Relaxed structures from a DFT study of these cases:
- a 2-atom W cluster on bare TiN(111), ending in Ti
- a single W adatom on bare TiN(111), ending in Ti
- a 3-atom W cluster on bare TiN(111), ending in Ti
- a 4-atom W cluster on bare TiN(111), ending in Ti
- a 5-atom W cluster on bare TiN(111), ending in Ti
- a 6-atom W cluster on bare TiN(111), ending in Ti

They can include metastable forms and reference structures, such as a clean host or a free molecule. Learned potentials proposed many of the starting structures, and made any amorphous part.

A slab (N36O12Ti48W, net moment 2.5 μB), relaxed in PBEsol with the first 48 atoms held:
97
Lattice="10.3475 0 0 -5.1737 8.9612 0 0 0 26.7" pbc="T T F"
O 1.725 0 2
O 6.898 0 2
O -0.862 1.494 2
O 4.311 1.494 2
O 1.725 2.987 2
O 6.898 2.987 2
O -0.862 4.481 2
O 4.311 4.481 2
O -3.449 5.974 2
O 1.725 5.974 2
O -0.862 7.468 2
O 4.311 7.468 2
Ti 3.449 0 2.95
Ti 8.623 0 2.95
Ti 0.862 1.494 2.95
Ti 6.036 1.494 2.95
Ti -1.725 2.987 2.95
Ti 3.449 2.987 2.95
Ti 0.862 4.481 2.95
Ti 6.036 4.481 2.95
Ti -1.725 5.974 2.95
Ti 3.449 5.974 2.95
Ti -4.312 7.468 2.95
Ti 0.862 7.468 2.95
N 0 0 4.17
N 5.174 0 4.17
N 2.587 1.494 4.17
N 7.761 1.494 4.17
N 0 2.987 4.17
N 5.174 2.987 4.17
N -2.587 4.481 4.17
N 2.587 4.481 4.17
N 0 5.974 4.17
N 5.174 5.974 4.17
N -2.587 7.468 4.17
N 2.587 7.468 4.17
Ti 1.725 0 5.389
Ti 6.898 0 5.389
Ti -0.862 1.494 5.389
Ti 4.311 1.494 5.389
Ti 1.725 2.987 5.389
Ti 6.898 2.987 5.389
Ti -0.862 4.481 5.389
Ti 4.311 4.481 5.389
Ti -3.449 5.974 5.389
Ti 1.725 5.974 5.389
Ti -0.862 7.468 5.389
Ti 4.311 7.468 5.389
N 3.458 0.015 6.609
N 0.868 1.492 6.615
N 6.042 1.5 6.615
N -1.715 2.977 6.608
N 3.451 2.995 6.615
N 0.858 4.48 6.615
N 6.035 4.479 6.6
N -1.718 5.976 6.599
N 3.436 5.977 6.609
N -4.314 7.474 6.6
N 0.858 7.473 6.615
N 3.451 8.958 6.615
Ti 0.001 2.972 7.85
Ti -2.573 4.459 7.808
Ti 2.575 4.489 7.849
Ti -0.009 5.977 7.849
Ti 5.147 5.976 7.81
Ti -2.574 7.492 7.808
Ti 2.574 7.462 7.85
Ti 5.176 0.016 7.851
Ti 2.599 1.502 7.852
Ti 7.775 1.488 7.851
Ti 5.179 2.998 7.851
Ti -5.167 8.953 7.851
N -3.448 5.977 8.914
N 1.747 0.018 9.067
N 6.9 0.004 9.07
N -0.86 1.496 9.084
N 4.314 1.498 9.083
N 1.726 2.99 9.071
N 6.922 2.973 9.064
N -0.855 4.455 9.063
N 4.286 4.494 9.065
N 1.725 5.978 9.082
N -0.856 7.499 9.064
N 4.288 7.462 9.067
Ti 8.627 0.005 10.149
Ti 0.864 4.486 10.149
Ti 6.071 4.539 10.117
Ti -1.782 5.978 10.113
Ti -4.276 7.415 10.121
Ti 0.865 1.498 10.151
Ti 6.042 1.5 10.152
Ti -1.737 3.02 10.17
Ti 3.45 2.995 10.151
Ti 3.478 5.98 10.166
Ti 0.865 7.473 10.151
Ti -1.735 8.942 10.168
W -3.424 5.959 11.976

A slab (N36O12Ti48W, net moment 2.3 μB), relaxed in PBEsol with the first 48 atoms held:
97
Lattice="10.3475 0 0 -5.1737 8.9612 0 0 0 26.7" pbc="T T F"
O 1.725 0 2
O 6.898 0 2
O -0.862 1.494 2
O 4.311 1.494 2
O 1.725 2.987 2
O 6.898 2.987 2
O -0.862 4.481 2
O 4.311 4.481 2
O -3.449 5.974 2
O 1.725 5.974 2
O -0.862 7.468 2
O 4.311 7.468 2
Ti 3.449 0 2.95
Ti 8.623 0 2.95
Ti 0.862 1.494 2.95
Ti 6.036 1.494 2.95
Ti -1.725 2.987 2.95
Ti 3.449 2.987 2.95
Ti 0.862 4.481 2.95
Ti 6.036 4.481 2.95
Ti -1.725 5.974 2.95
Ti 3.449 5.974 2.95
Ti -4.312 7.468 2.95
Ti 0.862 7.468 2.95
N 0 0 4.17
N 5.174 0 4.17
N 2.587 1.494 4.17
N 7.761 1.494 4.17
N 0 2.987 4.17
N 5.174 2.987 4.17
N -2.587 4.481 4.17
N 2.587 4.481 4.17
N 0 5.974 4.17
N 5.174 5.974 4.17
N -2.587 7.468 4.17
N 2.587 7.468 4.17
Ti 1.725 0 5.389
Ti 6.898 0 5.389
Ti -0.862 1.494 5.389
Ti 4.311 1.494 5.389
Ti 1.725 2.987 5.389
Ti 6.898 2.987 5.389
Ti -0.862 4.481 5.389
Ti 4.311 4.481 5.389
Ti -3.449 5.974 5.389
Ti 1.725 5.974 5.389
Ti -0.862 7.468 5.389
Ti 4.311 7.468 5.389
N 8.632 0.016 6.609
N 0.867 1.501 6.616
N 6.043 1.491 6.614
N -1.721 2.994 6.616
N 3.458 2.977 6.608
N 0.861 4.479 6.602
N 6.034 4.479 6.615
N -1.738 5.977 6.608
N 3.456 5.974 6.598
N 0.858 7.473 6.598
N 6.03 7.473 6.614
N -1.724 8.959 6.615
Ti 5.178 2.97 7.847
Ti 2.598 4.457 7.811
Ti -0.027 5.973 7.812
Ti 5.168 5.974 7.845
Ti -2.603 7.463 7.847
Ti 2.6 7.492 7.803
Ti 0.002 8.955 7.846
Ti -0.001 0.018 7.853
Ti 2.597 1.49 7.851
Ti 7.776 1.501 7.853
Ti 0.009 3.003 7.858
Ti 7.752 4.487 7.85
N 1.725 5.976 8.914
N 1.723 0.004 9.071
N 6.921 0.021 9.059
N -0.861 1.496 9.088
N 4.314 1.495 9.082
N 1.743 2.98 9.073
N 6.902 2.987 9.071
N 4.322 4.449 9.061
N -0.878 4.493 9.073
N -3.449 5.978 9.081
N -0.893 7.461 9.063
N 4.319 7.5 9.057
Ti 3.449 0.006 10.147
Ti 6.041 4.483 10.147
Ti 0.907 4.557 10.146
Ti 3.4 5.983 10.099
Ti 0.897 7.427 10.106
Ti 0.865 1.5 10.152
Ti 6.041 1.494 10.152
Ti -1.722 2.993 10.152
Ti 3.443 3.014 10.162
Ti -1.701 5.982 10.16
Ti -4.314 7.473 10.151
Ti 3.429 8.925 10.182
W 1.835 6.122 11.976

A slab (N36O12Ti48W, net moment 3.4 μB), relaxed in PBEsol with the first 48 atoms held:
97
Lattice="10.3475 0 0 -5.1737 8.9612 0 0 0 26.7" pbc="T T F"
O 1.725 0 2
O 6.898 0 2
O -0.862 1.494 2
O 4.311 1.494 2
O 1.725 2.987 2
O 6.898 2.987 2
O -0.862 4.481 2
O 4.311 4.481 2
O -3.449 5.974 2
O 1.725 5.974 2
O -0.862 7.468 2
O 4.311 7.468 2
Ti 3.449 0 2.95
Ti 8.623 0 2.95
Ti 0.862 1.494 2.95
Ti 6.036 1.494 2.95
Ti -1.725 2.987 2.95
Ti 3.449 2.987 2.95
Ti 0.862 4.481 2.95
Ti 6.036 4.481 2.95
Ti -1.725 5.974 2.95
Ti 3.449 5.974 2.95
Ti -4.312 7.468 2.95
Ti 0.862 7.468 2.95
N 0 0 4.17
N 5.174 0 4.17
N 2.587 1.494 4.17
N 7.761 1.494 4.17
N 0 2.987 4.17
N 5.174 2.987 4.17
N -2.587 4.481 4.17
N 2.587 4.481 4.17
N 0 5.974 4.17
N 5.174 5.974 4.17
N -2.587 7.468 4.17
N 2.587 7.468 4.17
Ti 1.725 0 5.389
Ti 6.898 0 5.389
Ti -0.862 1.494 5.389
Ti 4.311 1.494 5.389
Ti 1.725 2.987 5.389
Ti 6.898 2.987 5.389
Ti -0.862 4.481 5.389
Ti 4.311 4.481 5.389
Ti -3.449 5.974 5.389
Ti 1.725 5.974 5.389
Ti -0.862 7.468 5.389
Ti 4.311 7.468 5.389
N 8.629 0.011 6.614
N 0.869 1.483 6.614
N 6.042 1.504 6.614
N -1.72 2.995 6.611
N 3.455 2.977 6.614
N 0.87 4.467 6.601
N 6.024 4.481 6.614
N -1.74 5.974 6.601
N 3.44 5.974 6.611
N 0.87 7.481 6.601
N 6.024 7.467 6.614
N -1.72 8.953 6.611
Ti 5.189 0.016 7.837
Ti 2.602 1.467 7.845
Ti 7.776 1.52 7.845
Ti 0.015 2.971 7.837
Ti 2.593 4.459 7.837
Ti 7.739 4.485 7.837
Ti 0 5.974 7.753
Ti 5.143 5.974 7.845
Ti -2.609 7.463 7.837
Ti 2.593 7.489 7.837
Ti 0 0 7.856
Ti 5.174 2.987 7.856
N -0.86 4.485 8.999
N 1.72 5.975 8.999
N -0.859 7.464 8.999
N 6.915 0.029 9.065
N -0.858 1.506 9.087
N 4.315 1.482 9.087
N 1.741 2.958 9.066
N 6.907 2.997 9.087
N 4.299 4.483 9.087
N 6.865 5.974 9.066
N 4.299 7.465 9.087
N -3.441 8.952 9.087
Ti 8.612 0.01 10.148
Ti 0.877 1.498 10.148
Ti 6.05 1.489 10.148
Ti 3.438 2.978 10.148
Ti 0.823 4.549 10.14
Ti 6.033 4.495 10.148
Ti -1.645 5.974 10.14
Ti 0.823 7.4 10.14
Ti 6.033 7.454 10.148
Ti -1.699 3.031 10.174
Ti 3.399 5.975 10.173
Ti -1.699 8.918 10.173
W -0.001 5.972 11.991

A slab (N36O12Ti48W, net moment 5.4 μB), relaxed in r2SCAN+rVV10 with the first 48 atoms held:
97
Lattice="10.3475 0 0 -5.1737 8.9612 0 0 0 26.7" pbc="T T F"
O 1.725 0 2
O 6.898 0 2
O -0.862 1.494 2
O 4.311 1.494 2
O 1.725 2.987 2
O 6.898 2.987 2
O -0.862 4.481 2
O 4.311 4.481 2
O -3.449 5.974 2
O 1.725 5.974 2
O -0.862 7.468 2
O 4.311 7.468 2
Ti 3.449 0 2.95
Ti 8.623 0 2.95
Ti 0.862 1.494 2.95
Ti 6.036 1.494 2.95
Ti -1.725 2.987 2.95
Ti 3.449 2.987 2.95
Ti 0.862 4.481 2.95
Ti 6.036 4.481 2.95
Ti -1.725 5.974 2.95
Ti 3.449 5.974 2.95
Ti -4.312 7.468 2.95
Ti 0.862 7.468 2.95
N 0 0 4.17
N 5.174 0 4.17
N 2.587 1.494 4.17
N 7.761 1.494 4.17
N 0 2.987 4.17
N 5.174 2.987 4.17
N -2.587 4.481 4.17
N 2.587 4.481 4.17
N 0 5.974 4.17
N 5.174 5.974 4.17
N -2.587 7.468 4.17
N 2.587 7.468 4.17
Ti 1.725 0 5.389
Ti 6.898 0 5.389
Ti -0.862 1.494 5.389
Ti 4.311 1.494 5.389
Ti 1.725 2.987 5.389
Ti 6.898 2.987 5.389
Ti -0.862 4.481 5.389
Ti 4.311 4.481 5.389
Ti -3.449 5.974 5.389
Ti 1.725 5.974 5.389
Ti -0.862 7.468 5.389
Ti 4.311 7.468 5.389
N 8.629 0.009 6.631
N 0.866 1.486 6.632
N 6.04 1.502 6.632
N -1.72 2.996 6.627
N 3.455 2.978 6.631
N 0.868 4.47 6.616
N 6.026 4.481 6.632
N -1.738 5.974 6.618
N 3.442 5.974 6.627
N 0.868 7.479 6.615
N 6.026 7.468 6.632
N -1.72 8.953 6.627
Ti -0.005 5.974 7.782
Ti 0 -0.001 7.89
Ti 5.186 0.014 7.865
Ti 2.6 1.472 7.866
Ti 7.774 1.515 7.865
Ti 0.012 2.974 7.866
Ti 5.173 2.988 7.89
Ti 2.594 4.462 7.864
Ti 7.743 4.488 7.869
Ti 5.15 5.974 7.866
Ti -2.604 7.461 7.869
Ti 2.594 7.487 7.863
N -0.867 4.488 9.038
N 1.719 5.974 9.02
N -0.867 7.461 9.036
N 6.916 0.027 9.077
N -0.862 1.5 9.105
N 4.312 1.488 9.106
N 1.741 2.961 9.079
N 6.903 2.992 9.104
N 4.305 4.485 9.106
N 6.879 5.974 9.085
N 4.305 7.463 9.106
N -3.444 8.956 9.104
Ti 8.603 0.002 10.214
Ti 0.874 1.506 10.213
Ti 6.048 1.481 10.213
Ti -1.708 3.022 10.231
Ti 3.429 2.986 10.214
Ti 0.828 4.545 10.197
Ti 6.043 4.5 10.215
Ti -1.649 5.975 10.222
Ti 3.398 5.974 10.237
Ti 0.828 7.405 10.193
Ti 6.043 7.449 10.215
Ti -1.707 8.926 10.232
W 0.147 5.984 12.085

A slab (N36O12Ti48W, net moment 4.6 μB), relaxed in RPBE with the first 48 atoms held:
97
Lattice="10.3475 0 0 -5.1737 8.9612 0 0 0 26.7" pbc="T T F"
O 1.725 0 2
O 6.898 0 2
O -0.862 1.494 2
O 4.311 1.494 2
O 1.725 2.987 2
O 6.898 2.987 2
O -0.862 4.481 2
O 4.311 4.481 2
O -3.449 5.974 2
O 1.725 5.974 2
O -0.862 7.468 2
O 4.311 7.468 2
Ti 3.449 0 2.95
Ti 8.623 0 2.95
Ti 0.862 1.494 2.95
Ti 6.036 1.494 2.95
Ti -1.725 2.987 2.95
Ti 3.449 2.987 2.95
Ti 0.862 4.481 2.95
Ti 6.036 4.481 2.95
Ti -1.725 5.974 2.95
Ti 3.449 5.974 2.95
Ti -4.312 7.468 2.95
Ti 0.862 7.468 2.95
N 0 0 4.17
N 5.174 0 4.17
N 2.587 1.494 4.17
N 7.761 1.494 4.17
N 0 2.987 4.17
N 5.174 2.987 4.17
N -2.587 4.481 4.17
N 2.587 4.481 4.17
N 0 5.974 4.17
N 5.174 5.974 4.17
N -2.587 7.468 4.17
N 2.587 7.468 4.17
Ti 1.725 0 5.389
Ti 6.898 0 5.389
Ti -0.862 1.494 5.389
Ti 4.311 1.494 5.389
Ti 1.725 2.987 5.389
Ti 6.898 2.987 5.389
Ti -0.862 4.481 5.389
Ti 4.311 4.481 5.389
Ti -3.449 5.974 5.389
Ti 1.725 5.974 5.389
Ti -0.862 7.468 5.389
Ti 4.311 7.468 5.389
N 0.869 4.47 6.649
N -1.737 5.974 6.649
N 0.869 7.479 6.649
N 8.628 0.01 6.663
N 0.868 1.484 6.663
N 6.042 1.503 6.663
N -1.72 2.994 6.66
N 3.454 2.978 6.663
N 6.025 4.481 6.663
N 3.441 5.974 6.66
N 6.025 7.468 6.663
N -1.721 8.954 6.66
Ti 0 5.974 7.84
Ti 0 0 7.939
Ti 5.187 0.015 7.918
Ti 2.6 1.471 7.925
Ti 7.774 1.516 7.925
Ti 0.014 2.972 7.918
Ti 5.174 2.987 7.939
Ti 2.593 4.462 7.918
Ti 7.741 4.485 7.918
Ti 5.148 5.974 7.925
Ti -2.607 7.464 7.918
Ti 2.593 7.487 7.918
N -0.86 4.484 9.11
N 1.721 5.974 9.11
N -0.86 7.464 9.11
N 6.914 0.027 9.162
N -0.86 1.503 9.186
N 4.314 1.485 9.186
N 1.74 2.961 9.162
N 6.905 2.994 9.186
N 4.302 4.483 9.186
N 6.868 5.974 9.162
N 4.302 7.466 9.186
N -3.443 8.954 9.186
Ti 8.61 0.008 10.303
Ti 0.876 1.501 10.303
Ti 6.049 1.486 10.303
Ti -1.703 3.025 10.329
Ti 3.436 2.979 10.304
Ti 0.828 4.54 10.295
Ti 6.036 4.497 10.303
Ti -1.656 5.974 10.295
Ti 3.406 5.974 10.329
Ti 0.828 7.409 10.295
Ti 6.036 7.452 10.303
Ti -1.703 8.924 10.329
W 0 5.975 12.198

A slab (N36O12Ti48W2), relaxed in PBEsol with the first 48 atoms held:
98
Lattice="10.3475 0 0 -5.1737 8.9612 0 0 0 26.7" pbc="T T F"
O 1.725 0 2
O 6.898 0 2
O -0.862 1.494 2
O 4.311 1.494 2
O 1.725 2.987 2
O 6.898 2.987 2
O -0.862 4.481 2
O 4.311 4.481 2
O -3.449 5.974 2
O 1.725 5.974 2
O -0.862 7.468 2
O 4.311 7.468 2
Ti 3.449 0 2.95
Ti 8.623 0 2.95
Ti 0.862 1.494 2.95
Ti 6.036 1.494 2.95
Ti -1.725 2.987 2.95
Ti 3.449 2.987 2.95
Ti 0.862 4.481 2.95
Ti 6.036 4.481 2.95
Ti -1.725 5.974 2.95
Ti 3.449 5.974 2.95
Ti -4.312 7.468 2.95
Ti 0.862 7.468 2.95
N 0 0 4.17
N 5.174 0 4.17
N 2.587 1.494 4.17
N 7.761 1.494 4.17
N 0 2.987 4.17
N 5.174 2.987 4.17
N -2.587 4.481 4.17
N 2.587 4.481 4.17
N 0 5.974 4.17
N 5.174 5.974 4.17
N -2.587 7.468 4.17
N 2.587 7.468 4.17
Ti 1.725 0 5.389
Ti 6.898 0 5.389
Ti -0.862 1.494 5.389
Ti 4.311 1.494 5.389
Ti 1.725 2.987 5.389
Ti 6.898 2.987 5.389
Ti -0.862 4.481 5.389
Ti 4.311 4.481 5.389
Ti -3.449 5.974 5.389
Ti 1.725 5.974 5.389
Ti -0.862 7.468 5.389
Ti 4.311 7.468 5.389
N 3.438 0.008 6.598
N 8.617 0 6.617
N 0.856 1.489 6.615
N 6.044 1.506 6.605
N -1.715 2.994 6.615
N 3.454 2.988 6.615
N 0.872 4.471 6.615
N 6.038 4.493 6.614
N -1.722 5.975 6.602
N 3.45 5.969 6.616
N 0.873 7.462 6.605
N 6.021 7.472 6.615
Ti 5.176 0.006 7.783
Ti 2.576 1.492 7.84
Ti 7.772 1.51 7.839
Ti 5.188 3.002 7.844
Ti -2.578 4.491 7.838
Ti 0.023 5.957 7.82
Ti -2.612 7.474 7.818
Ti 2.587 7.453 7.847
Ti 0.01 2.98 7.854
Ti 2.595 4.465 7.855
Ti 5.162 5.982 7.856
Ti 5.154 8.955 7.859
N 4.314 1.514 9.013
N -0.861 7.482 8.953
N 1.721 8.953 9.021
N 1.713 -0.001 9.066
N 9.482 1.489 9.085
N 1.73 2.982 9.091
N 6.912 3.009 9.066
N -0.841 4.465 9.064
N 4.316 4.478 9.084
N 1.733 5.963 9.084
N 6.882 5.984 9.061
N 4.305 7.471 9.098
Ti 6.001 1.44 10.124
Ti 8.622 2.986 10.144
Ti 6.046 4.489 10.148
Ti -1.689 6.027 10.098
Ti -1.677 8.952 10.148
Ti 0.866 1.484 10.156
Ti 3.469 2.968 10.169
Ti 0.859 4.496 10.16
Ti 3.446 5.978 10.156
Ti -4.271 7.472 10.181
Ti 0.792 7.507 10.191
Ti 3.41 8.958 10.173
W 5.376 0.063 12.164
W -1.351 7.358 12.169

A slab (N36O12Ti48W2, net moment 2 μB), relaxed in PBEsol with the first 48 atoms held:
98
Lattice="10.3475 0 0 -5.1737 8.9612 0 0 0 26.7" pbc="T T F"
O 1.725 0 2
O 6.898 0 2
O -0.862 1.494 2
O 4.311 1.494 2
O 1.725 2.987 2
O 6.898 2.987 2
O -0.862 4.481 2
O 4.311 4.481 2
O -3.449 5.974 2
O 1.725 5.974 2
O -0.862 7.468 2
O 4.311 7.468 2
Ti 3.449 0 2.95
Ti 8.623 0 2.95
Ti 0.862 1.494 2.95
Ti 6.036 1.494 2.95
Ti -1.725 2.987 2.95
Ti 3.449 2.987 2.95
Ti 0.862 4.481 2.95
Ti 6.036 4.481 2.95
Ti -1.725 5.974 2.95
Ti 3.449 5.974 2.95
Ti -4.312 7.468 2.95
Ti 0.862 7.468 2.95
N 0 0 4.17
N 5.174 0 4.17
N 2.587 1.494 4.17
N 7.761 1.494 4.17
N 0 2.987 4.17
N 5.174 2.987 4.17
N -2.587 4.481 4.17
N 2.587 4.481 4.17
N 0 5.974 4.17
N 5.174 5.974 4.17
N -2.587 7.468 4.17
N 2.587 7.468 4.17
Ti 1.725 0 5.389
Ti 6.898 0 5.389
Ti -0.862 1.494 5.389
Ti 4.311 1.494 5.389
Ti 1.725 2.987 5.389
Ti 6.898 2.987 5.389
Ti -0.862 4.481 5.389
Ti 4.311 4.481 5.389
Ti -3.449 5.974 5.389
Ti 1.725 5.974 5.389
Ti -0.862 7.468 5.389
Ti 4.311 7.468 5.389
N 3.459 0.003 6.617
N 0.869 1.48 6.616
N 6.041 1.498 6.617
N 3.441 2.982 6.615
N 8.625 2.976 6.604
N 0.862 4.478 6.601
N 6.024 4.479 6.604
N -1.723 5.988 6.598
N 3.439 5.979 6.613
N 0.87 7.483 6.614
N 6.036 7.464 6.616
N 3.457 8.958 6.618
Ti 7.775 1.486 7.847
Ti 0.006 2.959 7.82
Ti 5.155 2.985 7.84
Ti 2.575 4.479 7.836
Ti 7.756 4.483 7.779
Ti 0.009 5.999 7.819
Ti 5.155 5.969 7.846
Ti -2.578 7.477 7.842
Ti 5.193 0.014 7.86
Ti 2.59 1.481 7.856
Ti 2.589 7.482 7.858
Ti -5.161 8.945 7.856
N 6.909 2.987 9.021
N -0.872 4.487 8.952
N 6.881 5.983 9.013
N 6.903 0.008 9.101
N -0.852 1.479 9.085
N 4.321 1.494 9.089
N 1.731 2.96 9.068
N 4.288 4.48 9.067
N 1.728 5.994 9.065
N -0.851 7.478 9.069
N 4.315 7.462 9.089
N -3.443 8.954 9.096
Ti 3.458 2.992 10.148
Ti 0.803 4.477 10.098
Ti 6.109 4.485 10.126
Ti 8.627 0.004 10.162
Ti 0.855 1.509 10.164
Ti 6.065 1.528 10.177
Ti -1.722 3.068 10.188
Ti -1.733 5.923 10.15
Ti 3.443 5.967 10.15
Ti 0.844 7.432 10.183
Ti 6.049 7.439 10.172
Ti -1.71 8.954 10.16
W 7.609 4.324 12.163
W -0.515 4.836 12.167

A slab (N36O12Ti48W2, net moment 2 μB), relaxed in PBEsol with the first 48 atoms held:
98
Lattice="10.3475 0 0 -5.1737 8.9612 0 0 0 26.7" pbc="T T F"
O 1.725 0 2
O 6.898 0 2
O -0.862 1.494 2
O 4.311 1.494 2
O 1.725 2.987 2
O 6.898 2.987 2
O -0.862 4.481 2
O 4.311 4.481 2
O -3.449 5.974 2
O 1.725 5.974 2
O -0.862 7.468 2
O 4.311 7.468 2
Ti 3.449 0 2.95
Ti 8.623 0 2.95
Ti 0.862 1.494 2.95
Ti 6.036 1.494 2.95
Ti -1.725 2.987 2.95
Ti 3.449 2.987 2.95
Ti 0.862 4.481 2.95
Ti 6.036 4.481 2.95
Ti -1.725 5.974 2.95
Ti 3.449 5.974 2.95
Ti -4.312 7.468 2.95
Ti 0.862 7.468 2.95
N 0 0 4.17
N 5.174 0 4.17
N 2.587 1.494 4.17
N 7.761 1.494 4.17
N 0 2.987 4.17
N 5.174 2.987 4.17
N -2.587 4.481 4.17
N 2.587 4.481 4.17
N 0 5.974 4.17
N 5.174 5.974 4.17
N -2.587 7.468 4.17
N 2.587 7.468 4.17
Ti 1.725 0 5.389
Ti 6.898 0 5.389
Ti -0.862 1.494 5.389
Ti 4.311 1.494 5.389
Ti 1.725 2.987 5.389
Ti 6.898 2.987 5.389
Ti -0.862 4.481 5.389
Ti 4.311 4.481 5.389
Ti -3.449 5.974 5.389
Ti 1.725 5.974 5.389
Ti -0.862 7.468 5.389
Ti 4.311 7.468 5.389
N 3.437 0.006 6.598
N 0.855 1.487 6.616
N 6.044 1.504 6.604
N -1.716 2.992 6.614
N 3.453 2.986 6.615
N 0.87 4.468 6.616
N 6.037 4.492 6.613
N -1.722 5.973 6.601
N 3.448 5.966 6.618
N 0.871 7.46 6.605
N 6.019 7.469 6.614
N 3.442 8.96 6.617
Ti 5.175 0.005 7.781
Ti 2.575 1.491 7.841
Ti 7.772 1.51 7.84
Ti 5.188 3.001 7.845
Ti -2.579 4.49 7.837
Ti 0.022 5.955 7.821
Ti -2.613 7.472 7.82
Ti 2.585 7.452 7.849
Ti 0.009 2.978 7.856
Ti 2.595 4.462 7.856
Ti 5.16 5.979 7.858
Ti 5.152 8.952 7.86
N 4.313 1.513 9.014
N -0.863 7.479 8.953
N 1.72 8.952 9.023
N 9.481 1.486 9.089
N 1.729 2.978 9.094
N 6.911 3.008 9.067
N -0.841 4.462 9.07
N 4.314 4.475 9.089
N 1.732 5.958 9.086
N 6.88 5.982 9.065
N 4.303 7.468 9.101
N -3.463 8.957 9.068
Ti 5.997 1.434 10.126
Ti 8.616 2.982 10.148
Ti -1.691 6.024 10.099
Ti -1.677 8.947 10.147
Ti 0.863 1.478 10.16
Ti 3.467 2.963 10.172
Ti 0.856 4.492 10.164
Ti 6.046 4.484 10.151
Ti 3.444 5.972 10.162
Ti -4.274 7.467 10.183
Ti 0.788 7.506 10.191
Ti 3.407 8.954 10.177
W 5.382 0.056 12.166
W -1.352 7.355 12.168

A slab (N36O12Ti48W2, net moment 5.1 μB), relaxed in r2SCAN+rVV10 with the first 48 atoms held:
98
Lattice="10.3475 0 0 -5.1737 8.9612 0 0 0 26.7" pbc="T T F"
O 1.725 0 2
O 6.898 0 2
O -0.862 1.494 2
O 4.311 1.494 2
O 1.725 2.987 2
O 6.898 2.987 2
O -0.862 4.481 2
O 4.311 4.481 2
O -3.449 5.974 2
O 1.725 5.974 2
O -0.862 7.468 2
O 4.311 7.468 2
Ti 3.449 0 2.95
Ti 8.623 0 2.95
Ti 0.862 1.494 2.95
Ti 6.036 1.494 2.95
Ti -1.725 2.987 2.95
Ti 3.449 2.987 2.95
Ti 0.862 4.481 2.95
Ti 6.036 4.481 2.95
Ti -1.725 5.974 2.95
Ti 3.449 5.974 2.95
Ti -4.312 7.468 2.95
Ti 0.862 7.468 2.95
N 0 0 4.17
N 5.174 0 4.17
N 2.587 1.494 4.17
N 7.761 1.494 4.17
N 0 2.987 4.17
N 5.174 2.987 4.17
N -2.587 4.481 4.17
N 2.587 4.481 4.17
N 0 5.974 4.17
N 5.174 5.974 4.17
N -2.587 7.468 4.17
N 2.587 7.468 4.17
Ti 1.725 0 5.389
Ti 6.898 0 5.389
Ti -0.862 1.494 5.389
Ti 4.311 1.494 5.389
Ti 1.725 2.987 5.389
Ti 6.898 2.987 5.389
Ti -0.862 4.481 5.389
Ti 4.311 4.481 5.389
Ti -3.449 5.974 5.389
Ti 1.725 5.974 5.389
Ti -0.862 7.468 5.389
Ti 4.311 7.468 5.389
N 3.438 0.006 6.613
N 8.615 0 6.631
N 0.856 1.49 6.631
N 6.042 1.502 6.619
N -1.716 2.992 6.631
N 3.453 2.984 6.63
N 0.869 4.469 6.63
N 6.037 4.492 6.629
N -1.721 5.975 6.616
N 3.451 5.968 6.633
N 0.871 7.46 6.617
N 6.021 7.468 6.628
Ti 5.174 0.004 7.803
Ti 0.021 5.955 7.846
Ti -2.612 7.471 7.845
Ti 2.578 1.488 7.871
Ti 7.769 1.509 7.866
Ti 0.007 2.983 7.887
Ti 5.187 2.999 7.872
Ti -2.578 4.493 7.862
Ti 2.595 4.462 7.876
Ti 5.166 5.981 7.889
Ti 2.586 7.454 7.875
Ti 5.154 8.952 7.881
N 4.316 1.514 9.04
N -0.866 7.476 8.981
N 1.721 8.953 9.047
N 9.481 1.487 9.107
N 1.727 2.982 9.111
N 6.91 3.005 9.077
N -0.842 4.465 9.093
N 4.313 4.478 9.108
N 1.732 5.959 9.096
N 6.883 5.983 9.092
N 4.305 7.469 9.117
N -3.461 8.955 9.084
Ti 5.994 1.435 10.18
Ti 0.865 1.47 10.224
Ti 3.466 2.964 10.236
Ti 8.602 2.984 10.214
Ti 0.865 4.494 10.223
Ti 6.05 4.473 10.218
Ti -1.692 6.021 10.157
Ti 3.433 5.976 10.225
Ti -4.28 7.479 10.238
Ti 0.793 7.501 10.249
Ti -1.682 8.949 10.211
Ti 3.411 8.949 10.239
W 5.444 0.037 12.229
W -1.367 7.408 12.227
